Relaxed point defects in LiCrO2 (R-3m)

Each is one defect in a periodic cell, named by the atoms that it adds and removes. Nearby atoms may have rearranged, and its site needn't be the most stable one. Unless it was free, the lattice is the bulk crystal's, which may come from another functional.

One O vacancy (Cr28Li28O55), relaxed in r2SCAN:
111
Lattice="-7.1931 5.8601 4.7955 -2.8771 -3.35 9.5929 4.3167 -5.8631 23.9824" pbc="T T T"
Li -1.555 0.908 4.842
O -1.458 -0.841 6.095
O -2.864 1.673 6.114
Cr -2.907 0.002 7.199
Cr -4.301 2.528 7.2
O -2.854 -1.666 8.284
O 0.024 -1.667 8.284
O -4.34 0.847 8.289
O -5.75 3.371 8.294
Li -4.306 -0.833 9.593
Li -1.437 -0.835 9.598
Li -5.741 1.65 9.596
Li -7.181 4.045 9.626
O -1.419 -2.519 10.888
O 1.458 -2.522 10.902
O -5.77 -0.01 10.902
O -2.889 -0.001 10.899
O -7.167 2.499 10.904
O -4.289 2.496 10.909
Cr -2.857 -1.723 11.98
Cr 0.022 -1.681 11.992
Cr -7.216 0.833 11.994
Cr -4.332 0.825 11.998
Cr -8.605 3.349 11.992
Cr -5.72 3.346 11.997
O -0.043 -3.335 13.095
O -4.285 -0.86 13.088
O -1.422 -0.852 13.089
O -8.652 1.682 13.08
O -5.771 1.676 13.084
Li -1.317 -2.442 14.421
Li -5.775 0.026 14.402
Li -2.873 -0.018 14.386
Li -10.064 2.507 14.381
Li -7.198 2.504 14.4
Li -4.316 2.507 14.396
O -1.457 -4.197 15.691
O -2.857 -1.687 15.688
O 0.027 -1.683 15.702
O -7.199 0.823 15.685
O -4.341 0.83 15.703
Cr -2.902 -3.351 16.78
Cr -0.021 -3.354 16.794
Cr -4.29 -0.834 16.793
Cr -1.413 -0.838 16.79
Cr -8.722 1.705 16.796
Cr -5.8 1.672 16.789
O 0.026 -5.019 17.884
O -4.335 -2.506 17.877
O -1.459 -2.507 17.877
O -5.736 0.008 17.885
O -2.855 0.005 17.881
Li -1.442 -4.188 19.19
Li 1.443 -4.19 19.19
Li -5.75 -1.674 19.193
Li -2.877 -1.678 19.192
Li -0.001 -1.675 19.189
Li -7.206 0.848 19.179
Li -4.319 0.832 19.192
O -2.898 -3.36 20.497
O -0.021 -3.359 20.494
O -4.287 -0.85 20.503
O -1.415 -0.847 20.495
O -5.767 1.665 20.503
Cr 0.025 -5.027 21.585
Cr 2.904 -5.024 21.583
Cr -4.343 -2.523 21.59
Cr -1.464 -2.514 21.587
Cr -5.721 -0.006 21.59
Cr -2.84 0.002 21.591
O -1.417 -4.182 22.677
O 1.461 -4.18 22.675
O -5.773 -1.675 22.683
O -2.894 -1.672 22.684
O -4.286 0.843 22.681
Li -1.413 -5.864 23.984
Li 1.439 -5.871 23.978
Li 0.007 -3.356 23.98
Li -2.866 -3.337 23.979
Li -1.445 -0.859 23.982
Li -4.315 -0.84 23.984
O 0.028 -5.036 25.292
O 2.903 -5.032 25.277
O -4.338 -2.523 25.292
O -1.457 -2.523 25.291
O -5.732 -0.01 25.29
O -2.853 -0.011 25.29
Cr -0.008 -6.703 26.386
Cr 2.887 -6.67 26.363
Cr -1.406 -4.189 26.383
Cr 1.471 -4.189 26.383
Cr -5.784 -1.676 26.382
Cr -2.904 -1.678 26.382
O -1.452 -5.856 27.474
O 1.446 -5.845 27.48
O -2.854 -3.346 27.471
O 0.026 -3.345 27.473
O -7.218 -0.832 27.474
O -4.337 -0.831 27.471
Li 1.459 -7.53 28.773
Li -0.023 -5.021 28.784
Li -4.318 -2.515 28.783
Li -1.437 -2.503 28.791
O -0.021 -6.705 30.087
O -1.418 -4.193 30.088
O -5.776 -1.696 30.088
O -2.904 -1.685 30.069
Cr -1.466 -5.861 31.179
Cr -2.851 -3.344 31.177
O -2.898 -5.016 32.271
O -4.277 -2.49 32.276
